Relaxed structures: amorphous SiO2/HfO2 with an oxide layer of 50% Li and 50% Pr

Each slab has the added oxide between SiO2 below and HfO2 above. Learned potentials melted, quenched and relaxed it. DFT then relaxed only its middle, for up to 12 steps.

A slab (Hf24Li4O104Pr4Si24), relaxed in r2SCAN:
160
Lattice="10.5 0 0 0 10.5 0 0 0 28" pbc="T T F"
O 0.8 4.905 5.033
O 2.121 7.28 5.017
O 3.674 9.359 5.322
O 4.831 1.484 5.426
O 0.813 2.128 5.378
O 10.127 7.461 5.388
O 3.021 3.514 5.493
Si 0.868 6.426 5.6
O 6.137 9.443 5.657
Si 1.425 3.586 5.781
O 0.05 10.174 5.791
Si 4.831 10.38 5.9
Si 3.241 7.932 5.988
Si 4.372 2.923 6.182
O 5.405 4.219 6.167
O 4.287 6.705 6.173
Si 9.913 8.779 6.341
O 6.742 6.724 6.409
Si 0.687 0.964 6.528
O 8.355 8.876 6.571
Si 6.857 8.357 6.653
Si 5.452 5.758 6.78
O 1.055 6.288 7.219
O 2.126 0.716 7.271
O 1.073 3.748 7.356
O 2.691 8.242 7.506
O 4.603 10.493 7.493
O 4.023 2.496 7.725
O 10.264 1.556 7.752
O 0.096 8.623 7.804
Si 3.498 0.993 8.123
Si 1.317 7.613 8.109
O 6.269 8.581 8.139
O 5.309 5.519 8.386
Si 0.381 2.865 8.511
O 9.627 3.85 8.947
O 3.57 0.819 9.719
O 1.432 7.296 9.661
Si 6.372 8.578 9.741
Si 6.009 5.517 9.829
O 0.957 2.295 9.923
O 7.194 4.421 10.016
O 6.544 7.013 10.24
Si 8.815 4.145 10.323
O 7.526 9.563 10.256
O 4.952 9.114 10.358
Li 10.316 7.05 10.647
O 4.663 5.194 10.715
Li 2.911 7.012 10.677
O 9.838 0.236 10.786
Si 4.344 0.015 10.905
Si 10.405 1.731 11.08
O 9.071 2.739 11.184
O 9.327 5.404 11.151
Si 8.736 9.667 11.373
O 5.486 0.896 11.659
O 9.115 8.146 11.667
O 3.171 10.221 11.973
Si 4.6 4.718 12.257
O 0.617 1.907 12.507
O 4.457 3.097 12.457
O 3.027 7.631 12.622
O 8.138 10.452 12.73
Li 2.449 2.253 12.768
Si 5.532 1.904 12.948
O 3.145 5.14 12.893
O 0.852 9.212 12.899
Si 2.414 9.153 12.931
O 5.883 5.302 13.007
Pr 8.285 6.342 13.057
O 6.866 2.623 13.479
Si 2.87 6.473 13.815
Pr 9.359 2.312 14.016
O 5.953 9.343 14.126
Si 7.518 9.789 14.122
O 4.734 1.32 14.243
O 9.692 4.692 14.244
O 8.395 8.471 14.379
O 1.395 6.577 14.464
O 2.895 9.382 14.476
Li 5.738 7.501 14.889
O 4.024 6.449 14.962
Pr 0.146 8.956 15.089
O 7.683 0.52 15.21
Pr 5.711 4.158 15.199
O 7.134 6.086 15.174
O 0.178 0.922 15.38
Hf 4.462 10.137 15.36
Hf 0.255 5.44 15.814
O 9.633 7.102 16.43
O 1.218 3.914 16.472
O 4.994 8.364 16.547
O 3.187 0.766 16.618
O 3.927 4.231 16.747
O 9.051 4.624 16.859
Hf 7.852 6.221 16.997
O 1.502 9.279 17.041
O 9.231 9.936 17.042
Hf 3.966 6.397 17.104
O 5.547 0.295 17.236
Hf 7.671 0.871 17.228
O 6.716 2.765 17.183
Hf 0.659 0.702 17.325
O 5.891 5.583 17.278
O 2.017 6.469 17.344
O 9.326 1.88 17.842
Si 4.109 0.954 17.92
Hf 2.272 3.841 18.206
O 7.374 7.788 18.262
O 1.573 2.045 18.393
Hf 5.595 3.942 18.508
Hf 5.588 8.9 18.483
O 4.24 2.385 18.599
Hf 9.304 3.711 18.605
O 3.978 7.678 18.746
Hf 1.862 8.211 18.665
Hf 9.219 8.755 18.654
O 0.469 4.65 19.016
O 7.543 4.78 19.015
O 0.12 7.443 19.004
O 3.938 10.27 19.026
O 7.388 10.274 18.976
O 3.901 5.034 19.053
O 0.34 10.092 19.11
O 2.161 3.739 20.684
O 5.658 3.741 20.686
O 9.16 3.735 20.688
O 2.16 8.987 20.7
O 5.659 8.989 20.7
O 9.159 8.985 20.698
O 2.161 1.013 20.887
O 5.663 1.014 20.889
O 9.161 1.008 20.892
O 2.16 6.265 20.885
O 5.666 6.265 20.89
O 9.163 6.263 20.885
Hf 0.411 5.151 21.17
Hf 3.912 5.153 21.17
Hf 7.413 5.151 21.173
Hf 0.412 10.399 21.183
Hf 3.911 10.4 21.183
Hf 7.41 10.399 21.185
Hf 2.162 2.49 22.269
Hf 5.662 2.489 22.27
Hf 9.162 2.485 22.272
Hf 2.162 7.732 22.279
Hf 5.663 7.734 22.281
Hf 9.163 7.731 22.279
O 0.414 3.78 22.641
O 3.908 3.781 22.641
O 7.407 3.778 22.643
O 0.412 1.341 22.702
O 3.912 1.342 22.7
O 7.412 1.34 22.705
O 0.411 6.585 22.701
O 3.911 6.586 22.699
O 7.417 6.585 22.703
O 0.412 9.027 22.655
O 3.91 9.027 22.655
O 7.407 9.025 22.657

A slab (Hf24Li4O104Pr4Si24), relaxed in r2SCAN:
160
Lattice="10.5 0 0 0 10.5 0 0 0 29" pbc="T T F"
O 8.537 1.519 5.476
O 7.627 9.33 5.512
O 7.318 6.586 5.578
O 9.685 7.836 5.708
O 0.241 3.421 5.818
O 8.149 4.062 5.751
O 1.026 5.926 5.982
Si 9.214 2.897 6.135
O 5.529 4.662 6.123
Si 8.112 7.9 6.142
Si 7.677 0.293 6.206
Si 7.079 5.138 6.312
O 2.837 4.144 6.37
O 6.146 0.677 6.64
Si 1.261 4.443 6.62
Si 0.442 7.311 6.561
O 1.574 8.473 6.826
Si 4.309 4.074 7.048
O 4.557 2.524 7.361
O 8.451 0.153 7.624
O 9.367 2.627 7.733
O 7.882 7.853 7.763
O 7.405 5.312 7.904
Si 5.653 1.527 7.959
O 10.353 6.924 8.011
O 3.285 7.091 8.124
O 0.984 4.418 8.239
Si 2.449 8.462 8.21
Si 8.473 1.536 8.493
O 4.376 4.827 8.483
O 7.002 2.208 8.562
O 3.362 9.729 8.558
Si 7.291 6.694 8.752
O 5.745 7.101 8.9
Si 0.057 5.561 9.025
Si 4.351 6.326 9.059
O 5.29 0.667 9.283
O 9.303 4.659 9.537
O 1.585 8.435 9.599
Si 4.055 10.309 9.942
O 8.919 1.175 9.986
O 6.492 4.405 10.176
O 7.907 6.58 10.231
O 0.701 6.173 10.39
O 3.061 0.929 10.62
Si 8.039 4.94 10.556
O 4.197 5.935 10.637
Li 0.046 1.29 10.9
Si 1.073 7.679 10.943
O 4.782 9.323 10.984
Si 5.157 4.58 11.108
O 4.152 3.315 11.248
Pr 7.263 0.461 11.487
O 10.328 8.586 11.507
Si 3.331 2.001 11.864
O 8.373 4.506 12.011
O 6.713 2.319 12.238
O 2.108 7.521 12.16
O 5.743 5.248 12.447
O 9.957 0.568 12.54
O 1.942 2.505 12.5
Li 1.828 4.54 12.701
Pr 4.706 7.467 12.673
O 4.204 1.162 12.942
Si 10.067 9.475 12.859
O 8.514 9.106 13.289
Hf 7.075 3.876 13.466
O 0.122 4.254 13.461
O 3.141 5.764 13.749
O 3.5 8.857 14.025
O 0.618 9.172 14.03
Pr 0.229 2.191 14.224
O 6.205 9.247 14.175
Hf 1.836 7.57 14.343
Hf 4.508 0.021 14.492
O 8.183 2.37 14.486
O 8.238 5.274 14.519
O 5.35 3.93 14.551
Si 9.859 5.082 14.65
Si 4.282 5.134 14.811
O 0.218 6.448 14.833
Si 7.741 9.098 14.757
O 5.166 6.489 15.058
O 5.911 1.15 15.401
O 8.226 0.011 15.546
Si 7.436 1.501 15.617
Li 7.047 6.292 15.645
O 9.944 3.921 15.825
O 8.133 7.929 15.772
O 3.285 0.56 15.997
O 3.316 4.508 15.998
O 2.534 7.822 16.237
Li 4.391 7.102 16.653
O 7.74 2.119 17.105
Si 3.833 0.574 17.54
O 0.179 8.794 17.475
O 10.463 2.145 17.606
O 10.448 5.572 17.625
O 4.681 1.992 17.75
O 5.078 5.543 17.701
O 7.877 5.719 17.721
Hf 9.215 7.285 17.698
O 4.497 9.552 17.717
Hf 3.932 3.946 17.767
Hf 9.219 3.864 17.786
Pr 9.176 0.105 17.914
Hf 2.114 8.734 17.868
O 2.427 0.529 18.412
O 7.81 8.529 18.415
O 2.281 3.908 18.813
O 2.36 7.144 18.915
Hf 1.102 2.05 19.231
Hf 6.344 2.067 19.214
O 7.599 3.682 19.154
Hf 6.393 5.502 19.159
Hf 6.098 9.24 19.236
O 7.414 0.418 19.265
Hf 1.054 5.687 19.268
O 10.336 3.817 19.62
O 5.092 3.861 19.626
O 10.058 7.082 19.617
O 5.488 7.356 19.646
O 10.435 0.544 19.733
O 4.997 0.456 19.75
O 1.028 2.117 21.338
O 6.276 2.122 21.317
O 1.027 5.622 21.341
O 6.274 5.626 21.32
O 1.028 9.124 21.339
O 6.274 9.133 21.316
O 3.747 2.124 21.521
O 9.001 2.119 21.525
O 3.744 5.626 21.517
O 9.002 5.622 21.528
O 3.745 9.125 21.519
O 9.001 9.121 21.523
Hf 4.864 0.375 21.8
Hf 10.119 0.37 21.82
Hf 4.863 3.875 21.801
Hf 10.116 3.87 21.822
Hf 4.862 7.377 21.798
Hf 10.117 7.373 21.822
Hf 2.283 2.121 22.92
Hf 7.524 2.12 22.906
Hf 2.283 5.623 22.92
Hf 7.524 5.623 22.907
Hf 2.283 9.123 22.921
Hf 7.524 9.124 22.904
O 0.988 0.375 23.297
O 3.432 0.372 23.337
O 6.232 0.379 23.276
O 8.674 0.369 23.339
O 0.986 3.872 23.297
O 3.43 3.874 23.335
O 6.231 3.877 23.274
O 8.67 3.87 23.338
O 0.987 7.374 23.297
O 3.432 7.373 23.336
O 6.232 7.382 23.27
O 8.671 7.373 23.34

A slab (Hf24Li4O104Pr4Si24), relaxed in r2SCAN:
160
Lattice="10.5 0 0 0 10.5 0 0 0 28" pbc="T T F"
O 0.289 7.352 5.095
O 8.168 8.371 5.094
O 5.524 9.154 5.225
O 7.539 0.433 5.254
O 8.546 5.795 5.303
O 2.95 8.216 5.3
O 7.878 3.098 5.629
Si 9.219 7.242 5.628
Si 7.068 9.426 5.695
O 3.415 0.221 5.956
O 9.895 1.526 6.022
O 10.325 4.081 6
Si 1.636 7.568 6.022
Si 4.06 9.236 5.955
Si 8.265 1.59 6.131
O 1.94 2.366 6.149
Si 8.732 4.411 6.122
Si 0.412 2.685 6.565
O 2.099 6.208 6.794
Si 2.875 1.327 7
O 9.375 7.399 7.246
O 1.203 8.597 7.211
O 7.112 9.356 7.327
O 4.313 8.902 7.506
O 4.19 2.051 7.645
O 7.849 1.303 7.709
O 8.316 4.594 7.666
O 6.381 6.743 7.897
Si 10.303 8.498 8.009
O 9.588 9.929 7.959
O 1.874 0.763 8.19
O 0.317 2.795 8.194
O 5.764 4.244 8.195
O 3.12 4.274 8.22
Si 2.657 5.803 8.269
Si 5.13 7.743 8.339
Si 8.041 10.284 8.295
Si 6.98 5.245 8.371
Si 4.426 3.384 8.548
O 3.954 6.67 8.725
Si 1.017 1.754 9.234
O 1.474 5.955 9.352
O 10.454 8.069 9.555
O 5.542 8.439 9.75
O 7.616 10.056 9.844
O 2.049 2.746 10.042
O 4.816 2.868 10.047
O 7.222 5.302 9.972
O 0.107 0.95 10.19
Si 0.421 6.703 10.319
O 9.611 5.869 10.694
Si 6.319 9.551 10.747
O 5.364 0.362 10.993
Si 8.315 5.041 11.211
Li 9.806 10.285 11.151
Si 4.995 1.963 11.405
O 8.89 3.513 11.391
Pr 5.257 6.603 11.511
Si 2.375 3.056 11.591
Li 3.392 10.319 11.562
O 1.165 7.091 11.682
O 3.423 1.779 11.96
O 3.151 4.426 11.98
O 3.78 8.554 11.963
O 6.715 8.591 11.97
O 0.951 3.034 12.403
O 7.402 5.706 12.384
O 5.967 2.587 12.469
Si 9.831 2.772 12.565
O 0.162 9.312 12.67
O 9.638 1.14 12.78
Si 0.678 7.802 13.074
Si 3.69 8.303 13.555
O 4.631 6.936 13.72
O 9.956 7.047 13.757
Si 10.061 10.394 13.798
O 9.291 3.479 13.883
O 2.124 7.753 13.905
Pr 2.863 5.193 14.232
Pr 7.634 7.638 14.224
Li 9.778 5.231 14.427
O 8.698 9.769 14.426
Pr 6.852 3.349 14.5
O 4.224 9.5 14.473
O 0.748 0.129 14.819
O 7.934 5.481 15.13
O 4.689 4.397 15.299
O 0.947 4.725 15.277
Li 9.709 2.443 15.393
O 7.965 1.673 15.496
O 6.538 9.129 16.277
Hf 4.482 10.006 16.428
Hf 8.091 0.022 16.546
O 2.662 8.854 16.581
O 5.777 1.102 16.734
O 2.899 0.936 16.779
O 10.101 1.262 16.827
O 9.772 9.27 16.78
O 2.854 6.006 16.863
O 6.274 6.567 16.88
O 9.81 6.58 16.915
Hf 1.102 10.24 16.861
Hf 8.065 5.423 17.096
Hf 0.849 5.179 17.172
Hf 4.778 5.153 17.159
O 6.657 3.948 17.295
O 9.493 4.027 17.428
O 1.353 3.483 18.124
O 4.335 3.511 18.196
O 4.585 8.921 18.175
Hf 6.118 2.235 18.289
Hf 2.792 7.679 18.274
Hf 2.866 2.13 18.402
Hf 9.999 2.354 18.396
Hf 6.356 7.966 18.358
Hf 9.766 8 18.388
O 1.098 8.909 18.524
O 7.989 9.107 18.508
O 8.045 1.464 18.616
O 1.099 6.405 18.846
O 1.103 1.042 18.862
O 4.551 6.431 18.853
O 8.028 6.498 18.858
O 4.547 1.088 18.968
O 2.81 2.342 20.507
O 6.306 2.339 20.506
O 9.81 2.337 20.506
O 2.803 7.59 20.502
O 6.309 7.587 20.503
O 9.812 7.587 20.503
O 2.808 5.064 20.697
O 6.31 5.062 20.697
O 9.809 5.059 20.693
O 2.809 10.316 20.698
O 6.309 10.312 20.695
O 9.809 10.311 20.694
Hf 1.06 0.932 20.989
Hf 4.56 0.932 20.99
Hf 8.06 0.929 20.988
Hf 1.058 6.181 20.985
Hf 4.559 6.179 20.985
Hf 8.061 6.178 20.986
Hf 2.808 3.596 22.09
Hf 6.309 3.594 22.089
Hf 9.809 3.595 22.088
Hf 2.807 8.844 22.086
Hf 6.308 8.844 22.085
Hf 9.809 8.844 22.086
O 1.059 2.304 22.461
O 4.56 2.305 22.462
O 8.058 2.303 22.457
O 1.057 4.746 22.515
O 4.558 4.746 22.515
O 8.06 4.745 22.516
O 1.058 7.553 22.459
O 4.555 7.554 22.453
O 8.061 7.553 22.456
O 1.058 9.995 22.515
O 4.559 9.994 22.515
O 8.058 9.994 22.515

A slab (Hf24Li4O104Pr4Si24), relaxed in r2SCAN:
160
Lattice="10.5 0 0 0 10.5 0 0 0 28" pbc="T T F"
O 8.62 4.161 5.027
O 5.714 4.137 5.219
O 0.747 5.16 5.185
O 2.702 7.331 5.312
O 5.277 7.773 5.499
O 3.892 2.138 5.647
O 7.341 6.293 5.636
Si 7.195 4.681 5.697
Si 10.064 4.243 5.847
O 3.81 9.864 5.824
O 3.202 4.806 5.935
Si 2.022 5.938 5.902
Si 4.367 3.67 6.07
Si 3.845 8.242 6.067
O 0.061 2.708 6.196
O 7.486 8.92 6.285
Si 6.628 7.547 6.353
O 9.301 0.423 6.465
Si 3.911 0.792 6.605
Si 8.727 9.537 7.116
O 7.202 4.192 7.235
O 9.757 8.275 7.198
Si 9.943 1.676 7.32
O 9.688 4.899 7.298
O 1.394 6.51 7.284
O 2.667 0.768 7.616
O 5.21 1.019 7.601
O 4.679 3.568 7.659
O 3.847 7.892 7.671
O 6.277 7.185 7.92
Si 0.535 7.675 8.005
Si 8.517 4.153 8.155
O 1.433 8.998 8.249
O 8.979 2.593 8.272
O 0.371 0.977 8.451
Si 5.148 2.332 8.588
O 8.257 10.079 8.567
Si 1.675 0.043 8.653
Si 4.896 7.31 8.777
O 6.539 2.638 9.35
O 0.029 7.082 9.431
O 8.185 4.985 9.47
O 4.322 6.071 9.628
O 4.123 1.951 9.813
O 5.165 8.524 9.804
O 2.054 0.148 10.22
Si 8.614 10.118 10.174
O 1.89 5.704 10.705
O 10.137 10.022 10.67
O 8.055 1.01 10.777
Si 7.101 2.277 10.833
Si 0.406 6.396 10.84
O 7.85 8.868 10.859
Si 3.456 6.053 11.025
Si 8.393 5.01 11.082
O 10.023 5.047 11.181
Si 4.321 1.361 11.327
Si 4.681 8.706 11.312
Si 0.873 0.356 11.396
O 7.724 3.6 11.537
O 7.659 6.364 11.611
O 3.441 7.646 11.579
O 4.409 10.249 11.559
O 0.534 1.887 11.656
O 5.824 1.908 11.758
O 3.899 4.923 12.02
O 0.29 7.328 12.113
Si 7.479 7.919 12.099
O 5.837 8.167 12.339
O 3.417 2.007 12.447
Pr 1.719 3.609 12.492
Li 5.308 3.866 12.522
Li 1.799 8.247 12.668
O 1.396 10.101 12.727
O 8.083 8.301 13.536
O 8.792 5.028 13.712
O 6.067 3.458 14.129
O 1.054 5.096 14.276
Pr 10.002 6.905 14.288
O 1.393 8.141 14.65
Li 8.465 10.422 14.562
O 2.693 3.214 14.739
O 3.697 10.089 14.661
Pr 4.657 1.78 14.792
Hf 1.679 9.986 14.796
Hf 7.437 4.534 14.922
Pr 5.664 8.674 14.891
O 10.32 0.371 15.112
O 6.629 0.232 15.156
Si 2.212 4.653 15.316
O 3.348 5.806 15.491
O 6.694 6.279 15.54
O 8.104 4.294 16.845
O 1.761 4.526 16.913
O 8.378 1.707 17.01
O 5.403 9.309 17.015
O 8.514 9.649 17.048
O 1.551 10.199 16.985
Hf 10.05 0.549 17.081
O 4.982 1.529 17.108
O 4.994 4.356 17.241
Hf 6.745 0.476 17.349
Hf 3.472 5.82 17.499
Hf 6.691 5.683 17.575
Li 3.224 0.707 17.776
O 2.927 7.699 17.959
O 0.03 2.211 18.129
O 10.495 7.702 18.189
O 5.131 6.734 18.262
O 7.76 7.025 18.363
Hf 8.546 3.197 18.563
Hf 1.485 8.905 18.617
O 3.054 2.284 18.701
Hf 4.975 2.959 18.68
Hf 1.444 3.508 18.712
Hf 4.844 8.635 18.742
Hf 8.779 8.564 18.731
O 6.779 1.971 18.863
O 6.716 9.728 19.134
O 10.268 10.117 19.122
O 6.842 4.473 19.185
O 10.154 4.475 19.199
O 3.101 4.826 19.199
O 3.316 9.911 19.201
O 1.497 3.445 20.818
O 8.504 3.445 20.817
O 4.995 3.45 20.815
O 1.5 8.694 20.825
O 4.999 8.699 20.823
O 8.508 8.693 20.826
O 1.496 0.722 21.021
O 4.997 0.724 21.015
O 8.5 0.72 21.019
O 1.498 5.973 21.018
O 5 5.977 21.011
O 8.501 5.973 21.015
Hf 3.249 4.862 21.299
Hf 6.749 4.863 21.298
Hf 10.249 4.86 21.303
Hf 3.246 10.11 21.308
Hf 6.747 10.111 21.307
Hf 10.249 10.108 21.312
Hf 1.497 2.199 22.405
Hf 4.996 2.2 22.399
Hf 8.498 2.197 22.404
Hf 1.5 7.445 22.41
Hf 5.001 7.446 22.405
Hf 8.502 7.444 22.409
O 3.248 1.054 22.83
O 6.745 1.054 22.828
O 10.246 1.052 22.834
O 3.246 3.495 22.774
O 6.746 3.494 22.77
O 10.247 3.493 22.779
O 3.253 6.3 22.827
O 6.75 6.3 22.826
O 10.249 6.298 22.831
O 3.248 8.742 22.782
O 6.751 8.742 22.779
O 10.252 8.74 22.788

A slab (Hf24Li4O104Pr4Si24), relaxed in r2SCAN:
160
Lattice="10.5 0 0 0 10.5 0 0 0 28" pbc="T T F"
O 6.755 5.609 5.233
O 3.919 6.022 5.223
O 9.316 6.219 5.241
O 10.026 8.776 5.24
O 8.464 3.611 5.408
O 1.366 6.71 5.406
O 8.96 0.891 5.622
Si 8.218 5.173 5.807
Si 10.4 7.28 5.808
O 2.693 2.35 5.92
Si 5.292 5.45 5.907
O 5.055 3.831 5.974
O 0.951 0.298 6.088
Si 9.948 10.167 6.09
Si 8.991 2.382 6.327
Si 2.692 6.386 6.258
O 4.995 1.237 6.615
Si 4.161 2.634 6.592
O 0.071 2.704 6.599
Si 1.38 1.749 6.686
O 3.12 7.67 7.152
O 5.299 9.043 7.226
O 5.401 6.365 7.274
O 2.547 5.173 7.351
O 8.339 5.241 7.426
O 10.437 7.407 7.438
O 9.418 9.768 7.588
Si 5.199 0.071 7.741
O 8.08 2.36 7.681
Si 4.609 7.704 7.809
O 3.86 3.095 8.114
O 1.715 1.569 8.249
O 6.625 0.3 8.448
Si 9.597 8.398 8.438
O 3.906 0.121 8.719
Si 3.162 4.442 8.679
O 8.208 7.57 8.707
Si 7.385 1.649 8.943
Si 8.342 5.941 8.867
Si 2.851 1.155 9.375
O 4.877 7.644 9.403
O 4.296 5.188 9.547
O 6.276 2.629 9.611
O 6.891 5.671 9.597
O 9.483 5.185 9.688
O 1.994 4.147 9.767
Si 5.442 6.219 10.044
O 10.12 8.664 9.969
O 8.347 1.153 10.147
O 3.823 2.078 10.362
O 2.012 0.397 10.536
Si 5.36 2.255 10.923
Si 9.45 5.292 11.322
Si 9.219 8.404 11.335
O 7.869 9.321 11.308
O 5.997 0.729 11.403
Si 1.798 4.168 11.397
Si 7.671 0.454 11.47
O 8.941 6.833 11.499
O 5.503 6.51 11.62
O 0.516 5.155 11.742
Li 4.42 9.814 11.701
O 1.503 2.636 11.908
Si 2.067 1.102 12.021
O 5.478 3.271 12.123
O 8.608 4.25 12.144
O 2.869 4.856 12.338
O 3.468 0.817 12.735
O 0.883 0.337 12.841
O 8.236 1.024 12.824
O 9.895 8.774 12.766
Li 1.509 6.241 13.079
Si 5.663 7.131 13.118
O 1.888 8.253 13.292
O 4.924 8.597 13.272
Si 0.726 9.34 13.525
Pr 6.918 4.332 13.619
O 7.136 6.906 13.67
O 4.678 6.204 14.06
Li 7.962 8.534 14.163
Pr 5.135 0.492 14.401
Pr 3.406 4.08 14.445
Pr 9.755 1.556 14.483
Hf 3.365 7.755 14.67
O 5.367 2.776 14.903
O 1.406 2.786 14.992
O 2.117 6.124 14.994
O 0.357 9.757 15.031
O 7.234 10.008 15.109
O 8.065 3.023 15.202
O 3.164 9.732 15.369
O 3.573 7.389 16.593
Hf 6.707 2.822 16.694
O 5.473 0.858 16.752
O 0.184 1.109 16.751
O 5.777 4.67 16.753
Hf 1.745 10.006 16.804
Hf 1.383 2.898 16.949
O 0.368 4.7 16.895
O 0.962 8.052 17.022
O 6.074 8.099 16.986
Hf 6.976 9.865 17.049
O 2.976 4.218 17.059
Hf 1.923 6.185 17.136
Li 6.913 6.321 17.348
O 2.682 1.393 17.442
O 7.866 1.276 17.562
O 7.998 3.798 17.943
O 8.725 6.564 17.911
O 8.718 9.494 17.979
O 3.263 9.565 18.195
Hf 4.61 4.697 18.349
Hf 4.571 7.939 18.316
Hf 4.352 0.837 18.426
Hf 9.606 0.931 18.432
Hf 9.544 4.775 18.412
Hf 9.985 8.005 18.416
O 5.315 2.747 18.722
O 3.262 6.249 18.676
O 0.227 2.774 18.801
O 0.6 6.29 18.932
O 5.796 6.279 18.936
O 5.742 9.829 18.907
O 0.535 9.921 18.858
O 4.536 1.049 20.532
O 9.787 1.054 20.529
O 4.54 4.55 20.532
O 9.79 4.555 20.531
O 9.793 8.047 20.532
O 4.542 8.055 20.535
O 1.811 1.048 20.725
O 7.061 1.05 20.729
O 1.815 4.55 20.727
O 7.065 4.551 20.726
O 1.82 8.049 20.726
O 7.067 8.048 20.728
Hf 0.697 2.8 21.013
Hf 5.947 2.8 21.016
Hf 0.699 6.3 21.016
Hf 5.951 6.299 21.016
Hf 0.7 9.797 21.012
Hf 5.948 9.798 21.017
Hf 3.282 1.048 22.114
Hf 8.532 1.05 22.114
Hf 3.283 4.547 22.116
Hf 8.534 4.55 22.115
Hf 3.286 8.048 22.117
Hf 8.536 8.048 22.116
O 2.133 2.797 22.542
O 4.574 2.799 22.484
O 7.384 2.801 22.543
O 9.824 2.802 22.482
O 2.136 6.299 22.546
O 4.577 6.297 22.485
O 7.387 6.299 22.545
O 9.828 6.299 22.488
O 2.135 9.797 22.541
O 4.577 9.8 22.49
O 7.386 9.798 22.542
O 9.826 9.801 22.48

A slab (Hf24Li4O104Pr4Si24), relaxed in r2SCAN:
160
Lattice="10.5 0 0 0 10.5 0 0 0 29" pbc="T T F"
O 9.346 1.275 5.548
O 10.116 6.56 5.533
O 10.09 9.16 5.463
O 9.196 4.045 5.679
O 2.081 8.043 5.773
Si 0.441 7.893 6.045
O 7.469 5.895 6.213
Si 9.2 10.285 6.239
Si 9.087 5.543 6.324
O 7.614 9.796 6.336
O 4.703 9.292 6.363
O 5.853 1.203 6.53
Si 9.341 2.633 6.468
O 4.55 5.86 6.52
Si 3.198 8.731 6.845
Si 6.062 10.117 6.875
O 5.995 3.833 6.991
Si 6.083 5.442 6.987
O 8.076 2.392 7.448
O 0.166 2.857 7.37
O 2.293 9.936 7.439
Si 6.465 2.39 7.473
O 10.027 10.475 7.644
Si 3.392 6.002 7.721
O 0.282 7.858 7.686
O 1.754 5.787 7.788
O 9.614 5.577 7.901
O 3.493 7.612 7.998
Si 1.002 10.329 8.339
O 6.267 6.156 8.43
Si 0.398 6.431 8.497
O 6.15 9.936 8.491
O 3.85 4.76 8.691
O 1.461 1.271 8.92
Si 0.568 2.601 8.912
O 6.029 2.026 8.99
O 1.039 3.879 9.737
O 9.843 1.859 9.802
O 0.483 9.824 9.862
Si 6.296 6.518 9.998
Si 5.724 9.595 10.012
O 0.268 6.311 10.085
O 5.617 7.968 10.21
Si 4.191 4.42 10.298
O 5.609 5.189 10.64
Pr 7.452 2.467 10.659
O 7.124 10.204 10.7
O 4.485 10.287 10.694
Si 0.054 0.653 10.771
O 4.3 2.926 10.82
Si 0.138 4.818 10.76
O 7.708 6.597 10.768
O 9.236 4.093 11.042
O 3.129 5.213 11.243
O 9.225 0.545 11.767
O 1.192 1.16 11.751
Si 8.054 9.943 11.995
Pr 3.42 1.208 12.091
O 8.82 8.528 12.108
O 0.849 4.892 12.221
Si 8.107 7.045 12.288
Si 2.442 4.949 12.675
O 7.287 3.001 13.017
O 9.087 6.027 12.972
O 6.881 7.416 13.321
O 7.152 10.248 13.278
O 2.562 3.487 13.38
Pr 9.457 3.914 13.505
O 2.784 6.218 13.603
Li 5.156 6.307 13.847
O 2.136 8.883 13.798
O 5.163 4.483 13.901
Li 0.619 9.912 13.896
Si 6.386 3.594 14.266
O 3.489 1.105 14.541
Si 2.563 7.575 14.532
Hf 7.466 8.883 14.697
O 0.484 1.496 14.893
O 7.555 4.613 15.015
O 9.268 9.661 14.978
Hf 2.022 2.696 15.162
O 0.689 4.506 15.176
O 6.202 2.39 15.389
O 4.01 7.611 15.359
O 9.382 6.377 15.671
O 1.441 7.11 15.66
O 5.969 9.695 15.7
Hf 4.833 1.058 15.989
Si 7.893 5.83 16.049
Si 0.43 5.913 15.96
O 6.897 7.129 16.047
Hf 9.743 0.598 16.327
O 3.647 2.742 16.321
O 9.132 2.479 16.785
Hf 5.034 8.174 16.926
Li 6.23 3.447 17.299
O 1.477 3.141 17.361
O 0.73 0.081 17.479
O 8.051 5.056 17.493
O 4.291 10.002 17.47
O 8.267 10.134 17.48
O 0.512 5.626 17.567
O 4.797 4.73 17.8
Hf 10.14 3.644 17.997
O 5.103 1.931 18.148
Hf 3.365 3.33 18.204
O 3.683 7.394 18.3
O 6.437 7.362 18.741
O 9.253 7.534 19.076
Hf 8.108 9.223 19.118
Pr 1.287 7.015 19.244
Hf 4.437 0.392 19.286
Hf 1.043 0.706 19.318
Hf 4.741 5.986 19.282
Hf 8.016 5.966 19.325
O 2.832 1.8 19.397
O 10.221 2.215 19.358
O 2.905 4.954 19.679
O 9.619 4.771 19.752
O 2.676 9.822 19.841
O 6.279 10.011 19.807
O 6.388 4.852 19.898
O 9.836 10.002 19.875
Li 8.54 2.052 20.169
O 1.051 0.775 21.466
O 4.563 0.77 21.471
O 8.063 0.775 21.468
O 1.046 6.023 21.463
O 4.562 6.02 21.465
O 8.05 6.026 21.466
O 1.052 3.499 21.657
O 4.554 3.494 21.655
O 8.052 3.498 21.659
O 1.057 8.75 21.653
O 4.559 8.747 21.658
O 8.058 8.748 21.663
Hf 2.803 4.613 21.944
Hf 6.303 4.617 21.949
Hf 9.801 4.618 21.947
Hf 2.808 9.866 21.95
Hf 6.31 9.865 21.952
Hf 9.807 9.87 21.95
Hf 1.052 2.033 23.048
Hf 4.555 2.032 23.05
Hf 8.055 2.032 23.049
Hf 1.054 7.283 23.043
Hf 4.557 7.279 23.047
Hf 8.056 7.28 23.051
O 2.805 0.741 23.417
O 6.311 0.742 23.421
O 9.808 0.742 23.424
O 2.804 5.99 23.409
O 6.305 5.99 23.423
O 9.801 5.991 23.419
O 2.804 3.182 23.475
O 6.301 3.183 23.478
O 9.802 3.184 23.477
O 2.805 8.43 23.475
O 6.305 8.432 23.48
O 9.81 8.433 23.477
